Relaxed point defects in ScWN3 (R3c)

Each is one defect in a periodic cell, named by the atoms that it adds and removes. Nearby atoms may have rearranged, and its site needn't be the most stable one. Unless it was free, the lattice is the bulk crystal's, which may come from another functional.

One interstitial N atom (N49Sc16W16, charge +2, atomic moments summing to 0.8 μB), loosely relaxed in r2SCAN:
81
Lattice="-5.3179 -9.2109 0 -10.6358 0 0 -5.3179 -3.0703 -9.438" pbc="T T T"
W -18.539 -10.721 -8.69
W -13.354 -10.661 -8.73
W -15.95 -6.105 -8.673
W -10.674 -6.109 -8.705
N -14.961 -11 -7.858
N -9.535 -7.357 -7.865
N -15.342 -4.522 -7.95
N -10.056 -4.532 -7.868
N -6.957 -2.895 -7.92
N -9.667 -10.951 -7.84
N -17.995 -9.183 -7.822
N -12.729 -9.165 -7.844
N -14.879 -7.415 -7.825
N -12.295 -6.378 -7.83
N -6.963 -6.389 -7.829
N -12.28 -2.858 -7.804
Sc -8.071 -4.619 -7.161
Sc -15.926 -9.2 -7.061
Sc -10.644 -9.005 -7.135
Sc -13.387 -4.613 -7.06
W -5.484 -2.731 -6.678
W -7.928 -7.653 -6.315
W -13.325 -7.645 -6.298
W -10.661 -3.09 -6.311
N -11.34 -10.551 -5.602
N -16.55 -10.728 -5.477
N -14.347 -8.961 -5.47
N -9.025 -8.946 -5.53
N -16.935 -7.964 -5.466
N -11.627 -7.869 -5.52
N -8.484 -6.054 -5.468
N -11.731 -4.368 -5.47
N -8.948 -3.365 -5.535
N -13.919 -6.073 -5.446
N -6.065 -4.331 -5.415
N -14.532 -3.358 -5.394
Sc -10.575 -6.154 -4.732
N -5.115 -3.581 -4.705
Sc -8.035 -1.548 -4.709
Sc -2.679 -1.536 -4.719
Sc -15.929 -6.261 -4.636
W -10.66 -9.198 -3.981
W -15.973 -9.261 -3.939
W -13.228 -4.705 -3.903
W -7.988 -4.618 -3.945
N -10.012 -7.645 -3.15
N -12.702 -3.068 -3.157
N -7.376 -3.017 -3.168
N -4.281 -1.304 -3.177
N -12.301 -9.46 -3.134
N -7.003 -9.499 -3.137
N -15.368 -7.717 -3.074
N -12.15 -5.965 -3.091
N -6.878 -5.882 -3.108
N -9.607 -4.875 -3.087
N -9.595 -1.343 -3.114
N -4.187 -5.012 -2.975
Sc -5.308 -3.124 -2.463
Sc -7.966 -7.688 -2.382
Sc -10.663 -3.077 -2.35
Sc -13.326 -7.703 -2.335
W -10.646 -6.153 -1.581
W -7.955 -1.565 -1.613
W -2.697 -1.552 -1.625
W -5.316 -6.133 -1.541
N -13.878 -9.202 -0.78
N -8.606 -9.201 -0.792
N -6.384 -7.472 -0.77
N -8.947 -6.43 -0.761
N -3.732 -2.853 -0.802
N -9.035 -2.849 -0.788
N -11.656 -1.839 -0.797
N -6.293 -1.83 -0.795
N -11.697 -7.457 -0.71
N -14.289 -6.424 -0.702
N -11.225 -4.619 -0.735
N -5.93 -4.59 -0.708
Sc -15.963 -9.255 -0.184
Sc -8.01 -4.574 -0.002
Sc -2.682 -4.571 -0.007
Sc -5.314 -0.029 -0.023

One interstitial N atom (N49Sc16W16, charge +4, atomic moments summing to 0.8 μB), loosely relaxed in r2SCAN:
81
Lattice="-5.3179 -9.2109 0 -10.6358 0 0 -5.3179 -3.0703 -9.438" pbc="T T T"
Sc -13.373 -7.662 -9.412
Sc -15.916 -3.086 -9.397
W -18.589 -10.727 -8.674
W -13.263 -10.721 -8.684
W -15.958 -6.124 -8.66
W -10.646 -6.04 -8.669
N -9.639 -7.481 -7.977
N -14.918 -11.002 -7.86
N -12.683 -9.161 -7.861
N -9.559 -11.013 -7.812
N -18.002 -9.154 -7.797
N -14.897 -7.438 -7.848
N -12.304 -6.379 -7.845
N -6.995 -6.403 -7.835
N -15.358 -4.572 -7.821
N -10.015 -4.574 -7.781
N -12.167 -2.813 -7.818
N -6.86 -2.798 -7.842
Sc -7.919 -4.558 -7.253
Sc -15.895 -9.202 -7.128
Sc -10.638 -9.201 -7.115
Sc -13.319 -4.572 -7.091
W -7.905 -7.768 -6.372
W -10.741 -3.038 -6.364
W -13.294 -7.618 -6.346
W -5.33 -3.08 -6.288
N -16.523 -10.685 -5.453
N -11.204 -10.717 -5.472
N -9.033 -8.956 -5.494
N -14.403 -8.927 -5.522
N -11.68 -8.014 -5.489
N -13.869 -6.08 -5.481
N -8.64 -6.086 -5.495
N -6.415 -4.384 -5.521
N -11.685 -4.331 -5.474
N -14.283 -3.342 -5.467
N -8.926 -3.229 -5.505
N -16.986 -7.907 -5.432
Sc -13.273 -10.564 -4.878
Sc -10.794 -6.22 -4.751
Sc -5.296 -6.063 -4.759
Sc -13.292 -1.554 -4.721
W -8.334 -4.626 -4.36
W -15.939 -9.283 -3.974
W -10.588 -9.234 -3.974
W -13.308 -4.587 -3.93
N -9.755 -4.874 -3.198
N -9.5 -1.321 -3.169
N -12.264 -9.632 -3.134
N -6.912 -9.485 -3.076
N -10.071 -7.653 -3.15
N -15.319 -7.616 -3.14
N -12.262 -5.93 -3.137
N -4.34 -4.872 -3.145
N -12.687 -3.027 -3.108
N -4.164 -1.247 -3.126
N -7.015 -5.743 -3.006
N -7.286 -3.436 -2.899
Sc -13.149 -7.752 -2.398
Sc -8.014 -7.677 -2.357
Sc -5.166 -2.975 -2.422
Sc -10.627 -3.042 -2.336
N -6.998 -4.596 -2.198
W -5.14 -6.398 -1.696
W -10.627 -6.088 -1.61
W -7.944 -1.532 -1.566
W -2.614 -1.513 -1.572
N -6.095 -4.627 -1.131
N -8.546 -9.163 -0.758
N -6.319 -7.479 -0.778
N -11.678 -7.442 -0.789
N -8.962 -6.407 -0.8
N -9.044 -2.824 -0.761
N -3.725 -2.831 -0.784
N -6.271 -1.813 -0.752
N -13.84 -9.197 -0.727
N -14.225 -6.44 -0.74
N -11.221 -4.568 -0.743
N -11.617 -1.801 -0.72
Sc -10.605 -9.148 -0.043
Sc -2.686 -4.552 -0.015

One interstitial N atom (N49Sc16W16, charge -2, atomic moments summing to 0.9 μB), loosely relaxed in r2SCAN:
81
Lattice="-5.3179 -9.2109 0 -10.6358 0 0 -5.3179 -3.0703 -9.438" pbc="T T T"
W -13.264 -10.74 -8.695
W -15.996 -6.14 -8.688
W -10.661 -6.136 -8.718
W -18.671 -10.738 -8.636
N -14.983 -10.996 -7.881
N -14.922 -7.457 -7.879
N -9.609 -7.458 -7.9
N -12.32 -6.408 -7.868
N -7.018 -6.426 -7.86
N -10.07 -4.587 -7.878
N -12.251 -2.884 -7.895
N -9.676 -11.023 -7.804
N -18.011 -9.192 -7.817
N -12.709 -9.192 -7.825
N -15.382 -4.601 -7.818
N -6.927 -2.858 -7.818
Sc -13.282 -4.607 -7.15
Sc -15.954 -9.212 -7.083
Sc -10.638 -9.184 -7.075
Sc -8.045 -4.615 -7.109
W -10.664 -3.047 -6.354
W -13.314 -7.651 -6.328
W -7.966 -7.646 -6.318
W -5.441 -3.078 -6.328
N -14.156 -3.105 -5.651
N -6.579 -4.501 -5.589
N -16.581 -10.715 -5.519
N -11.301 -10.726 -5.514
N -14.377 -8.963 -5.496
N -9.078 -8.977 -5.517
N -16.971 -7.898 -5.461
N -11.658 -7.916 -5.499
N -13.914 -6.065 -5.534
N -8.672 -6.134 -5.508
N -11.702 -4.392 -5.506
N -9.007 -3.304 -5.518
Sc -13.351 -10.743 -4.712
Sc -7.938 -10.576 -4.694
Sc -10.671 -6.105 -4.693
Sc -5.281 -5.932 -4.646
N -4.377 -3.65 -4.634
W -10.646 -9.179 -3.962
W -13.257 -4.563 -4.031
W -7.958 -4.604 -4
W -15.926 -9.161 -3.948
N -9.66 -4.847 -3.164
N -7.335 -3.051 -3.181
N -12.685 -3.012 -3.151
N -9.588 -1.329 -3.159
N -12.321 -9.449 -3.139
N -6.969 -9.43 -3.12
N -10.039 -7.639 -3.114
N -12.268 -5.92 -3.13
N -6.912 -5.911 -3.121
N -4.267 -1.259 -3.129
N -15.334 -7.697 -3.047
N -4.221 -5.111 -2.842
Sc -5.208 -3.15 -2.493
Sc -10.624 -3.069 -2.368
Sc -7.958 -7.651 -2.328
Sc -13.296 -7.634 -2.303
W -10.654 -6.124 -1.613
W -5.3 -6.094 -1.576
W -7.945 -1.535 -1.617
W -2.662 -1.533 -1.607
N -8.62 -9.202 -0.766
N -6.419 -7.515 -0.754
N -11.69 -7.427 -0.77
N -8.98 -6.378 -0.779
N -11.275 -4.563 -0.783
N -5.966 -4.572 -0.757
N -9.021 -2.855 -0.801
N -3.699 -2.866 -0.803
N -11.626 -1.787 -0.77
N -6.288 -1.806 -0.81
N -13.896 -9.224 -0.741
N -14.323 -6.498 -0.629
Sc -10.667 -9.181 0
Sc -5.335 -9.195 -0.008
Sc -8.021 -4.591 -0.003
Sc -2.7 -4.646 -0.019

One interstitial Sc atom (N48Sc17W16, charge +3), loosely relaxed in r2SCAN:
81
Lattice="-5.3179 -9.2109 0 -10.6358 0 0 -5.3179 -3.0703 -9.438" pbc="T T T"
Sc -10.647 -12.256 -9.415
Sc -13.303 -7.671 -9.38
Sc -7.924 -7.575 -9.391
Sc -10.69 -3.078 -9.351
W -18.737 -10.532 -9.297
W -13.318 -10.749 -8.599
W -10.606 -6.167 -8.594
W -15.92 -6.111 -8.587
N -9.586 -10.961 -7.991
N -17.943 -9.255 -8.008
N -12.705 -9.168 -7.804
N -9.545 -7.488 -7.786
N -14.864 -7.427 -7.776
N -12.277 -6.445 -7.784
N -15.323 -4.562 -7.765
N -10.005 -4.623 -7.76
N -12.139 -2.96 -7.766
N -6.869 -2.82 -7.778
N -14.919 -11.004 -7.724
N -6.948 -6.432 -7.736
Sc -15.922 -9.169 -7.08
Sc -10.679 -9.208 -7.097
Sc -13.274 -4.663 -7.053
Sc -7.977 -4.574 -7.041
Sc -18.603 -10.775 -6.688
W -13.288 -7.684 -6.273
W -7.966 -7.649 -6.279
W -10.745 -3.108 -6.305
W -5.345 -3.078 -6.287
N -16.723 -10.733 -5.459
N -11.221 -10.711 -5.467
N -8.927 -9.158 -5.512
N -16.937 -7.974 -5.477
N -14.193 -3.197 -5.496
N -14.351 -8.993 -5.437
N -11.617 -7.961 -5.445
N -8.561 -6.169 -5.384
N -13.88 -6.127 -5.407
N -11.69 -4.393 -5.403
N -6.34 -4.351 -5.422
N -8.944 -3.406 -5.43
Sc -10.669 -6.169 -4.7
Sc -5.351 -6.153 -4.747
Sc -7.995 -1.549 -4.745
Sc -2.648 -1.533 -4.168
W -8.075 -4.513 -3.955
W -15.953 -9.215 -3.92
W -10.624 -9.234 -3.948
W -13.325 -4.595 -3.911
N -10.029 -7.65 -3.159
N -4.368 -4.827 -3.163
N -9.587 -1.345 -3.151
N -12.274 -9.543 -3.138
N -15.361 -7.645 -3.133
N -12.231 -5.887 -3.117
N -6.921 -5.938 -3.108
N -9.641 -4.876 -3.033
N -7.394 -3.045 -3.047
N -6.911 -9.463 -2.912
N -12.717 -3.098 -2.922
N -4.287 -1.255 -2.937
Sc -13.264 -7.708 -2.726
Sc -8.029 -7.686 -2.314
Sc -5.312 -3.052 -2.298
Sc -10.646 -3.039 -2.272
W -5.539 -6.089 -1.721
W -10.616 -6.114 -1.585
W -7.962 -1.561 -1.582
W -2.671 -1.522 -1.384
N -13.93 -9.114 -0.874
N -11.707 -7.542 -0.894
N -14.244 -6.274 -0.939
N -6.365 -7.418 -0.751
N -8.991 -6.429 -0.715
N -11.195 -4.615 -0.682
N -5.924 -4.573 -0.726
N -9.044 -2.815 -0.707
N -3.764 -2.84 -0.655
N -6.359 -1.799 -0.699
N -8.586 -9.162 -0.614
N -11.645 -1.836 -0.613

One interstitial Sc atom (N48Sc17W16, charge +2, atomic moments summing to 0.9 μB), loosely relaxed in r2SCAN:
81
Lattice="-5.3179 -9.2109 0 -10.6358 0 0 -5.3179 -3.0703 -9.438" pbc="T T T"
Sc -10.657 -12.254 -9.406
Sc -13.309 -7.667 -9.383
Sc -7.929 -7.59 -9.388
W -18.735 -10.56 -9.267
Sc -10.682 -3.079 -9.349
W -13.323 -10.751 -8.605
W -10.606 -6.165 -8.604
W -15.928 -6.102 -8.599
N -9.611 -10.971 -7.961
N -17.946 -9.216 -7.979
N -12.705 -9.171 -7.805
N -9.547 -7.483 -7.786
N -14.863 -7.424 -7.786
N -12.276 -6.44 -7.789
N -15.314 -4.556 -7.775
N -10.003 -4.62 -7.765
N -12.148 -2.954 -7.776
N -6.883 -2.827 -7.787
N -14.928 -11 -7.727
N -6.943 -6.405 -7.745
Sc -15.925 -9.161 -7.088
Sc -10.684 -9.205 -7.089
Sc -13.271 -4.664 -7.055
Sc -7.977 -4.575 -7.033
Sc -18.592 -10.767 -6.692
W -13.294 -7.686 -6.276
W -7.965 -7.667 -6.29
W -10.74 -3.105 -6.306
W -5.333 -3.071 -6.293
N -16.721 -10.738 -5.451
N -11.23 -10.712 -5.472
N -8.937 -9.149 -5.494
N -16.931 -7.972 -5.482
N -11.616 -7.957 -5.453
N -14.195 -3.202 -5.481
N -14.348 -8.995 -5.442
N -8.556 -6.17 -5.397
N -13.887 -6.126 -5.417
N -11.686 -4.399 -5.408
N -6.334 -4.355 -5.429
N -8.947 -3.393 -5.43
Sc -10.658 -6.169 -4.696
Sc -5.349 -6.154 -4.742
Sc -7.993 -1.549 -4.736
Sc -2.659 -1.542 -4.175
W -8.064 -4.519 -3.965
W -15.962 -9.218 -3.922
W -10.621 -9.231 -3.949
W -13.32 -4.601 -3.912
N -10.027 -7.651 -3.152
N -12.282 -9.543 -3.137
N -15.36 -7.645 -3.135
N -12.227 -5.904 -3.115
N -6.919 -5.936 -3.102
N -4.361 -4.838 -3.15
N -7.386 -3.05 -3.059
N -9.589 -1.338 -3.146
N -9.638 -4.88 -3.043
N -6.915 -9.45 -2.916
N -12.703 -3.115 -2.93
N -4.302 -1.258 -2.928
Sc -13.276 -7.707 -2.687
Sc -8.024 -7.679 -2.313
Sc -5.31 -3.055 -2.299
Sc -10.636 -3.042 -2.278
W -5.529 -6.089 -1.712
W -10.621 -6.115 -1.583
W -7.957 -1.554 -1.589
W -2.671 -1.52 -1.41
N -13.929 -9.12 -0.863
N -11.698 -7.535 -0.871
N -14.26 -6.279 -0.9
N -6.365 -7.421 -0.749
N -8.988 -6.426 -0.719
N -11.199 -4.615 -0.683
N -5.933 -4.566 -0.725
N -9.039 -2.83 -0.729
N -3.759 -2.847 -0.665
N -6.354 -1.793 -0.701
N -8.584 -9.164 -0.615
N -11.636 -1.833 -0.633

One interstitial W atom (N48Sc16W17, charge +6), relaxed in r2SCAN:
81
Lattice="-5.3179 -9.2109 0 -10.6358 0 0 -5.3179 -3.0703 -9.438" pbc="T T T"
Sc -8.039 -7.686 -9.414
Sc -13.3 -7.608 -9.406
Sc -10.611 -3.114 -9.416
W -13.425 -10.603 -8.781
W -18.498 -10.717 -8.74
W -15.991 -6.21 -8.695
W -10.645 -6.15 -8.501
N -9.754 -10.896 -8.076
N -7.031 -2.966 -8.093
N -15.273 -4.514 -8.009
N -14.957 -11.035 -7.81
N -18.038 -9.179 -7.817
N -12.75 -9.206 -7.814
N -14.89 -7.409 -7.789
N -6.933 -6.431 -7.793
N -12.259 -2.785 -7.811
N -9.542 -7.424 -7.725
N -12.298 -6.451 -7.716
N -10.073 -4.554 -7.731
W -5.439 -2.977 -7.208
Sc -10.685 -9.146 -7.056
Sc -8.022 -4.692 -7.067
Sc -13.263 -4.593 -7.106
Sc -15.954 -9.206 -7.042
W -13.333 -7.654 -6.252
W -7.977 -7.718 -6.259
W -10.578 -3.053 -6.275
N -11.275 -10.826 -5.618
N -6.231 -4.383 -5.609
N -14.246 -3.223 -5.603
N -8.942 -3.366 -5.455
N -16.491 -10.73 -5.416
N -14.377 -8.971 -5.442
N -9.055 -8.988 -5.444
N -16.968 -8.015 -5.436
N -11.653 -8.003 -5.405
N -13.902 -6.09 -5.432
N -8.502 -6.102 -5.4
N -11.721 -4.365 -5.421
Sc -15.953 -6.231 -4.753
Sc -10.602 -6.177 -4.753
Sc -18.548 -10.658 -4.725
Sc -7.984 -1.549 -4.746
W -5.161 -3.182 -4.58
W -10.7 -9.191 -3.963
W -13.134 -4.586 -3.989
W -15.929 -9.224 -3.931
W -7.982 -4.655 -3.931
N -4.467 -4.582 -3.302
N -7.11 -3.045 -3.258
N -4.389 -1.584 -3.296
N -12.302 -9.52 -3.102
N -6.958 -9.489 -3.068
N -10.078 -7.695 -3.09
N -15.354 -7.639 -3.085
N -12.185 -5.888 -3.085
N -6.872 -5.909 -3.122
N -9.583 -4.891 -3.059
N -12.704 -3.048 -3.098
N -9.566 -1.307 -3.061
Sc -13.309 -7.667 -2.405
Sc -7.994 -7.684 -2.426
Sc -10.617 -3.065 -2.369
Sc -5.365 -3.045 -1.901
W -10.672 -6.124 -1.576
W -5.356 -6.119 -1.587
W -2.689 -1.569 -1.585
W -7.963 -1.52 -1.577
N -8.644 -9.173 -0.88
N -14.257 -6.353 -0.891
N -13.857 -9.163 -0.782
N -6.412 -7.404 -0.789
N -9.038 -2.87 -0.833
N -11.673 -1.861 -0.785
Sc -15.969 -9.224 -0.677
N -11.699 -7.44 -0.715
N -8.972 -6.402 -0.743
N -11.223 -4.594 -0.687
N -5.896 -4.619 -0.593
N -3.711 -2.787 -0.6
N -6.397 -1.801 -0.579

One interstitial W atom (N48Sc16W17, charge +5, atomic moments summing to 0.8 μB), loosely relaxed in r2SCAN:
81
Lattice="-5.3179 -9.2109 0 -10.6358 0 0 -5.3179 -3.0703 -9.438" pbc="T T T"
Sc -8.022 -7.689 -9.416
Sc -13.301 -7.629 -9.411
Sc -10.627 -3.101 -9.418
W -13.419 -10.62 -8.776
W -18.525 -10.724 -8.732
W -15.982 -6.205 -8.698
W -10.646 -6.147 -8.528
N -9.735 -10.937 -8.044
N -15.273 -4.53 -7.994
N -7.013 -2.946 -8.04
N -14.965 -11.034 -7.813
N -18.032 -9.18 -7.828
N -12.739 -9.215 -7.819
N -14.886 -7.423 -7.807
N -6.929 -6.427 -7.796
N -12.264 -2.792 -7.814
N -9.546 -7.427 -7.745
N -12.301 -6.443 -7.732
N -10.075 -4.557 -7.742
Sc -15.955 -9.206 -7.052
Sc -10.676 -9.157 -7.077
Sc -8.024 -4.687 -7.069
Sc -13.262 -4.589 -7.087
W -5.43 -3.014 -7.119
W -7.981 -7.716 -6.267
W -13.326 -7.648 -6.265
W -10.59 -3.056 -6.278
N -11.284 -10.781 -5.601
N -6.282 -4.407 -5.59
N -14.231 -3.244 -5.551
N -9.054 -9.002 -5.463
N -8.946 -3.363 -5.459
N -16.494 -10.724 -5.427
N -14.378 -8.963 -5.45
N -16.969 -8.008 -5.443
N -11.644 -7.985 -5.426
N -13.9 -6.092 -5.442
N -8.529 -6.113 -5.411
N -11.716 -4.366 -5.424
Sc -13.326 -10.742 -4.752
Sc -18.55 -10.672 -4.725
Sc -15.955 -6.216 -4.749
Sc -10.618 -6.161 -4.74
W -5.213 -3.137 -4.577
W -10.697 -9.184 -3.976
W -13.172 -4.572 -3.979
W -15.934 -9.219 -3.93
W -7.976 -4.654 -3.947
N -4.46 -4.619 -3.302
N -7.113 -3.037 -3.262
N -4.381 -1.559 -3.287
N -12.302 -9.502 -3.116
N -6.966 -9.485 -3.076
N -10.072 -7.689 -3.098
N -15.351 -7.642 -3.089
N -12.199 -5.88 -3.086
N -6.881 -5.917 -3.124
N -9.579 -4.891 -3.069
N -12.694 -3.043 -3.086
N -9.562 -1.313 -3.084
Sc -13.306 -7.664 -2.399
Sc -7.996 -7.681 -2.414
Sc -10.616 -3.067 -2.367
Sc -5.333 -3.062 -1.931
W -10.674 -6.13 -1.586
W -5.353 -6.123 -1.596
W -2.673 -1.559 -1.585
W -7.955 -1.53 -1.596
N -8.638 -9.177 -0.856
N -14.267 -6.361 -0.871
N -13.847 -9.172 -0.79
N -6.405 -7.409 -0.788
N -9.022 -2.869 -0.832
N -11.657 -1.843 -0.78
N -11.701 -7.436 -0.725
N -8.978 -6.41 -0.739
N -11.222 -4.585 -0.707
Sc -15.95 -9.211 -0.565
N -5.9 -4.622 -0.606
N -3.693 -2.793 -0.611
N -6.378 -1.801 -0.609

N in place of one Sc atom (N49Sc15W16, charge +2), loosely relaxed in r2SCAN:
80
Lattice="-5.3179 -9.2109 0 -10.6358 0 0 -5.3179 -3.0703 -9.438" pbc="T T T"
Sc -10.763 -3.114 -9.419
N -6.04 -3.91 -8.853
W -13.375 -10.602 -8.84
W -15.991 -6.405 -8.837
W -10.625 -6.147 -8.693
W -18.73 -10.737 -8.638
N -15.657 -4.411 -8.122
N -6.781 -2.993 -8.15
N -14.893 -11.027 -7.853
N -17.977 -9.168 -7.856
N -12.678 -9.203 -7.869
N -14.853 -7.445 -7.857
N -9.558 -7.436 -7.86
N -6.956 -6.458 -7.877
N -10.029 -4.565 -7.865
N -12.288 -6.406 -7.849
N -12.227 -2.837 -7.83
N -9.597 -10.976 -7.683
Sc -10.626 -9.171 -7.092
Sc -8.03 -4.694 -7.077
Sc -13.242 -4.569 -7.102
Sc -15.953 -9.239 -7.048
W -13.283 -7.65 -6.313
W -7.928 -7.712 -6.328
W -10.62 -3.062 -6.342
W -5.306 -3.028 -6.311
N -6.358 -4.408 -5.573
N -16.505 -10.72 -5.462
N -11.292 -10.711 -5.505
N -14.32 -8.966 -5.494
N -9.003 -8.987 -5.488
N -16.912 -7.951 -5.475
N -11.597 -7.941 -5.484
N -13.883 -6.095 -5.511
N -8.562 -6.128 -5.517
N -11.694 -4.374 -5.531
N -14.296 -3.357 -5.5
N -8.932 -3.337 -5.54
Sc -18.592 -10.738 -4.776
Sc -10.603 -6.102 -4.779
Sc -13.322 -10.747 -4.73
Sc -15.923 -6.115 -4.725
W -10.671 -9.155 -3.996
W -7.925 -4.579 -4.004
W -15.932 -9.192 -3.926
W -13.254 -4.562 -3.939
N -6.854 -5.882 -3.163
N -9.598 -4.839 -3.188
N -7.347 -3.037 -3.169
N -4.234 -1.302 -3.159
N -12.248 -9.461 -3.106
N -6.95 -9.481 -3.113
N -15.323 -7.616 -3.129
N -10.025 -7.617 -3.121
N -12.19 -5.912 -3.126
N -4.253 -4.842 -3.12
N -12.62 -3.026 -3.102
N -9.515 -1.274 -3.117
Sc -7.927 -7.62 -2.471
Sc -10.529 -3.075 -2.457
Sc -5.336 -3.089 -2.367
Sc -13.314 -7.637 -2.335
W -10.646 -6.19 -1.691
W -2.844 -1.429 -1.701
W -5.34 -6.194 -1.607
W -7.985 -1.47 -1.579
N -8.665 -9.132 -0.828
N -6.457 -7.357 -0.831
N -8.945 -6.374 -0.776
N -5.841 -4.564 -0.76
N -11.264 -4.486 -0.844
N -9.068 -2.822 -0.77
N -3.648 -2.804 -0.766
N -6.283 -1.856 -0.792
N -13.685 -9.169 -0.695
N -11.61 -7.369 -0.748
N -14.266 -6.484 -0.742
N -11.686 -1.514 -0.503
Sc -7.892 -4.532 -0.075
Sc -2.712 -4.659 -0.045

N in place of one Sc atom (N49Sc15W16, charge +4), loosely relaxed in r2SCAN:
80
Lattice="-5.3179 -9.2109 0 -10.6358 0 0 -5.3179 -3.0703 -9.438" pbc="T T T"
N -6.507 -3.704 -9.138
W -13.501 -10.492 -8.964
W -18.714 -10.785 -8.659
W -10.588 -6.161 -8.692
W -15.809 -6.241 -8.608
N -6.89 -3.071 -8.2
N -14.947 -11.026 -7.895
N -12.673 -9.21 -7.897
N -12.252 -6.433 -7.851
N -6.902 -6.447 -7.881
N -10.029 -4.554 -7.861
N -9.637 -11.096 -7.763
N -18.035 -9.181 -7.811
N -14.821 -7.542 -7.809
N -9.53 -7.418 -7.836
N -12.242 -2.826 -7.827
N -15.311 -4.738 -7.593
Sc -10.632 -9.234 -7.168
Sc -15.965 -9.263 -7.058
Sc -13.177 -4.635 -7.062
Sc -8.059 -4.788 -7.035
W -7.93 -7.757 -6.312
W -13.299 -7.701 -6.331
W -10.565 -3.071 -6.348
W -5.174 -3.087 -6.298
N -11.269 -10.762 -5.556
N -16.467 -10.723 -5.472
N -14.318 -8.98 -5.454
N -9.008 -9.017 -5.482
N -16.908 -7.96 -5.462
N -11.55 -7.976 -5.523
N -13.801 -6.157 -5.462
N -8.557 -6.165 -5.473
N -6.358 -4.386 -5.546
N -11.666 -4.342 -5.479
N -8.912 -3.367 -5.526
N -14.242 -3.333 -5.385
Sc -18.529 -10.718 -4.836
Sc -15.892 -6.118 -4.754
Sc -10.603 -6.108 -4.793
Sc -7.983 -1.563 -4.754
W -10.747 -9.083 -4.075
W -7.926 -4.588 -3.982
W -15.935 -9.192 -3.924
W -13.24 -4.517 -3.925
N -10.062 -7.64 -3.152
N -6.835 -5.867 -3.152
N -9.598 -4.853 -3.157
N -4.318 -1.375 -3.206
N -12.277 -9.475 -3.129
N -6.991 -9.495 -3.143
N -15.344 -7.621 -3.112
N -12.162 -5.9 -3.116
N -4.217 -4.873 -3.117
N -7.386 -3.03 -3.135
N -9.532 -1.279 -3.121
N -12.607 -3.004 -3.049
Sc -7.979 -7.609 -2.521
Sc -13.307 -7.6 -2.358
Sc -5.379 -3.171 -2.359
Sc -10.523 -3.052 -2.448
W -3.013 -1.421 -1.888
W -10.765 -6.037 -1.672
W -5.346 -6.226 -1.593
W -7.965 -1.443 -1.603
N -8.695 -9.084 -0.91
N -6.464 -7.374 -0.799
N -8.949 -6.29 -0.82
N -11.214 -4.437 -0.819
N -3.658 -2.801 -0.795
N -6.327 -1.857 -0.785
N -13.663 -9.116 -0.744
N -11.639 -7.329 -0.72
N -14.271 -6.452 -0.744
N -5.838 -4.574 -0.749
N -9.111 -2.728 -0.681
N -11.566 -1.304 -0.614
Sc -7.859 -4.494 -0.073
Sc -13.307 -4.619 -0.025
Sc -5.418 -0.016 -0.004

N in place of one Sc atom (N49Sc15W16, charge -2), loosely relaxed in r2SCAN:
80
Lattice="-5.3179 -9.2109 0 -10.6358 0 0 -5.3179 -3.0703 -9.438" pbc="T T T"
W -18.615 -10.731 -8.763
W -13.346 -10.633 -8.796
W -10.637 -6.147 -8.715
W -15.927 -6.116 -8.629
N -5.384 -2.755 -8.374
N -9.814 -10.91 -8.031
N -6.748 -2.684 -7.956
N -18.061 -9.208 -7.861
N -12.672 -9.13 -7.873
N -14.902 -7.563 -7.877
N -9.587 -7.455 -7.868
N -12.291 -6.399 -7.863
N -7.004 -6.403 -7.852
N -10.009 -4.584 -7.873
N -14.87 -11.055 -7.828
N -12.229 -2.832 -7.835
N -15.289 -4.84 -7.543
Sc -15.984 -9.215 -7.074
Sc -13.236 -4.616 -7.064
Sc -7.943 -4.541 -7.131
Sc -10.661 -9.141 -7.047
W -13.327 -7.709 -6.348
W -7.984 -7.642 -6.344
W -10.65 -3.074 -6.342
W -5.274 -3.123 -6.331
N -16.56 -10.73 -5.486
N -11.224 -10.731 -5.502
N -14.368 -9.024 -5.502
N -9.023 -8.978 -5.512
N -16.957 -7.947 -5.512
N -11.65 -7.943 -5.499
N -13.874 -6.146 -5.476
N -8.599 -6.095 -5.521
N -11.646 -4.404 -5.497
N -6.379 -4.39 -5.505
N -14.209 -3.314 -5.51
N -8.932 -3.331 -5.535
Sc -15.963 -6.142 -4.77
Sc -7.986 -10.729 -4.702
Sc -10.648 -6.175 -4.717
Sc -7.959 -1.55 -4.735
W -10.651 -9.239 -3.974
W -13.291 -4.591 -3.969
W -7.987 -4.592 -3.978
W -15.939 -9.233 -3.946
N -10.016 -7.657 -3.16
N -15.351 -7.643 -3.174
N -6.913 -5.937 -3.188
N -4.307 -4.829 -3.182
N -7.366 -3.058 -3.151
N -4.281 -1.321 -3.16
N -12.311 -9.478 -3.141
N -6.98 -9.494 -3.128
N -12.219 -5.942 -3.14
N -9.641 -4.86 -3.131
N -12.656 -3.049 -3.122
N -9.57 -1.332 -3.128
Sc -7.991 -7.697 -2.389
Sc -13.341 -7.649 -2.37
Sc -10.619 -3.086 -2.295
Sc -5.321 -3.05 -2.336
W -10.679 -6.161 -1.63
W -5.378 -6.155 -1.633
W -8.015 -1.478 -1.583
W -2.585 -1.542 -1.575
N -13.793 -9.17 -0.754
N -8.595 -9.175 -0.779
N -6.445 -7.336 -0.821
N -14.265 -6.383 -0.85
N -8.971 -6.404 -0.783
N -11.248 -4.639 -0.772
N -5.929 -4.556 -0.783
N -3.734 -2.856 -0.799
N -6.311 -1.803 -0.784
N -11.7 -7.46 -0.736
N -9.064 -2.828 -0.732
N -11.7 -1.929 -0.692
Sc -7.982 -4.576 -0.016
Sc -2.687 -4.57 -0.039
Sc -5.33 -0.05 -0.018
